Relaxed surfaces of AlNSiC (Pmn21)

Miller indices refer to the conventional cell with roughly a = 3.1 Å, b = 5.3 Å, c = 5.0 Å. A slab's termination, or an adsorbate's site, needn't be the most stable one. Unless it was free, the lattice is the bulk crystal's, which may come from another functional.

A (010) slab (6 Al, 6 C, 6 N and 6 Si atoms), relaxed in r2SCAN+rVV10 with the first 8 atoms held:
24
Lattice="3.0625 0 0 0 4.9874 0 0 0 28.1029" pbc="T T F"
N 0 3.041 12.26
Al 0 4.952 12.313
Al 1.531 2.458 13.199
N 1.531 0.547 13.252
Si 1.531 0.03 14.97
C 1.531 3.165 15.028
C 0 0.671 15.784
Si 0 2.523 15.843
N 0 3.057 6.936
Al 0 4.79 7.22
Al 1.531 2.485 7.749
N 1.531 0.575 7.886
Si 1.531 0.021 9.674
C 1.531 3.163 9.69
C 0 0.677 10.465
Si 0 2.539 10.51
N 0 3.047 17.581
Al 0 4.967 17.641
Al 1.531 2.453 18.51
N 1.531 0.551 18.58
Si 1.531 0.104 20.381
C 1.531 3.248 20.392
Si 0 2.464 20.946
C 0 0.748 21.074

A (110) slab (8 Al, 8 C, 8 N and 8 Si atoms), relaxed in r2SCAN+rVV10:
32
Lattice="4.9874 0 0 0 6.1213 0 0 0 22.8227" pbc="T T F"
N 0.59 1.193 7.014
C 0.693 4.163 6.957
Al 2.362 1.168 7.141
Si 2.381 4.196 7.231
Al 0.002 5.751 7.745
Si 0.079 2.666 7.769
N 3.08 5.705 7.782
C 3.214 2.725 7.87
C 0.668 2.623 9.594
N 0.544 5.786 9.644
Si 2.511 2.669 9.657
Al 2.449 5.743 9.653
Si 0.036 1.149 10.506
N 3.046 4.162 10.488
Al 4.965 4.208 10.501
C 3.166 1.199 10.556
C 0.673 1.092 12.267
Si 2.529 1.142 12.317
N 0.552 4.25 12.334
Al 2.471 4.204 12.322
N 3.038 2.626 13.179
Al 4.942 2.669 13.17
Si 0.017 5.743 13.166
C 3.161 5.789 13.229
N 0.586 2.707 15.04
C 0.72 5.687 14.953
Al 2.495 2.661 15.078
Si 2.573 5.746 15.054
Si 4.874 4.216 15.591
Al 4.855 1.123 15.682
N 3.084 1.098 15.809
C 3.187 4.249 15.866

A (130) slab (14 Al, 14 C, 14 N and 14 Si atoms), relaxed in r2SCAN+rVV10:
56
Lattice="4.9874 0 0 0 10.6068 0 0 0 23.2124" pbc="T T F"
N 3.072 2.415 6.923
C 0.71 9.513 6.905
N 0.598 4.207 7.023
C 3.232 7.76 7.047
Al 4.831 2.579 7.139
Al 2.388 4.067 7.117
Si 4.967 7.919 7.177
Si 2.409 9.317 7.194
Al 2.467 1.555 8.443
C 0.699 6.811 8.44
N 0.556 1.576 8.55
Si 0.052 5.075 8.455
Si 2.548 6.828 8.478
N 3.053 10.363 8.453
Al 4.963 10.403 8.469
C 3.186 5.108 8.559
C 0.67 4.181 9.999
N 3.042 7.694 10.011
Si 0.03 2.44 10.07
C 3.16 2.443 10.107
Si 2.526 4.186 10.059
Al 4.958 7.733 10.063
N 0.544 9.542 10.099
Al 2.46 9.501 10.076
C 0.67 1.519 11.547
Si 2.525 1.543 11.601
N 3.048 5.047 11.558
Al 4.963 5.079 11.603
Al 2.469 6.85 11.61
Si 0.031 10.386 11.612
N 0.554 6.882 11.655
C 3.164 10.41 11.665
N 3.038 2.387 13.113
Al 4.954 2.428 13.136
Al 2.464 4.196 13.15
C 0.666 9.486 13.105
Si 2.524 9.489 13.142
N 0.549 4.235 13.201
Si 0.032 7.742 13.153
C 3.164 7.747 13.213
Al 2.469 1.526 14.743
Si 0.054 5.101 14.734
C 0.692 6.821 14.653
N 3.049 10.352 14.663
N 0.559 1.566 14.76
C 3.193 5.118 14.772
Si 2.545 6.853 14.757
Al 4.96 10.374 14.77
Si 4.902 2.612 16.018
Si 2.473 4.01 16.036
Al 4.882 7.861 16.096
Al 2.338 9.35 16.073
C 0.738 4.169 16.165
N 3.091 7.721 16.189
C 3.204 2.416 16.307
N 0.578 9.514 16.289

A (120) slab (12 Al, 12 C, 12 N and 12 Si atoms), relaxed in r2SCAN+rVV10 with the first 18 atoms held:
48
Lattice="4.9874 0 0 0 8.0999 0 0 0 25.3231" pbc="T T F"
C 3.165 4.961 10.347
Al 2.458 1.448 10.968
N 0.547 1.483 11.008
N 3.041 7.775 11.26
Al 4.952 7.81 11.3
C 0.671 4.297 11.921
Si 2.523 4.336 11.965
Si 0.03 2.606 12.307
C 3.165 2.645 12.351
Al 2.458 7.232 12.972
N 0.547 7.267 13.012
N 3.041 5.459 13.264
Al 4.952 5.494 13.304
C 0.671 1.981 13.925
Si 2.523 2.02 13.969
Si 0.03 0.291 14.311
C 3.165 0.329 14.355
Al 2.458 4.916 14.976
N 0.597 6.082 6.956
Al 2.38 5.952 7.09
N 3.079 4.307 7.231
Al 4.838 4.511 7.413
C 0.688 0.855 7.891
Si 2.382 0.778 8.182
Si 0.074 7.263 8.158
C 3.202 7.273 8.27
Al 2.473 3.756 8.887
N 0.561 3.788 8.981
N 3.068 1.988 9.236
Al 4.976 2.014 9.239
C 0.662 6.625 9.882
Si 2.513 6.641 9.959
Si 0.036 4.933 10.298
N 0.544 4.962 15.028
N 3.028 3.14 15.302
Al 4.944 3.185 15.317
C 0.695 7.78 15.947
Si 2.544 7.845 16.034
Si 0.045 6.104 16.359
C 3.187 6.14 16.377
N 0.567 2.617 17.129
Al 2.483 2.556 17.122
Al 4.857 0.895 17.183
N 3.077 0.837 17.273
Si 2.474 5.3 17.832
C 0.738 5.478 17.937
Si 4.897 3.93 18.121
C 3.203 3.804 18.425

A (010) slab (8 Al, 8 C, 8 N and 8 Si atoms), relaxed in r2SCAN+rVV10 with the first 12 atoms held:
32
Lattice="3.0625 0 0 0 4.9874 0 0 0 33.4031" pbc="T T F"
Al 1.531 2.458 13.199
N 1.531 0.547 13.252
Si 1.531 0.03 14.97
C 1.531 3.165 15.028
C 0 0.671 15.784
Si 0 2.523 15.843
N 0 3.041 17.56
Al 0 4.952 17.613
Al 1.531 2.458 18.499
N 1.531 0.547 18.552
Si 1.531 0.03 20.27
C 1.531 3.165 20.328
N 0 3.052 6.922
Al 0 4.785 7.208
Al 1.531 2.48 7.735
N 1.531 0.57 7.874
Si 1.531 0.016 9.662
C 1.531 3.157 9.677
C 0 0.672 10.455
Si 0 2.534 10.498
N 0 3.037 12.243
Al 0 4.948 12.302
C 0 0.668 21.099
Si 0 2.521 21.154
N 0 3.045 22.891
Al 0 4.964 22.951
Al 1.531 2.449 23.82
N 1.531 0.548 23.891
Si 1.531 0.1 25.692
C 1.531 3.244 25.703
Si 0 2.46 26.257
C 0 0.744 26.386
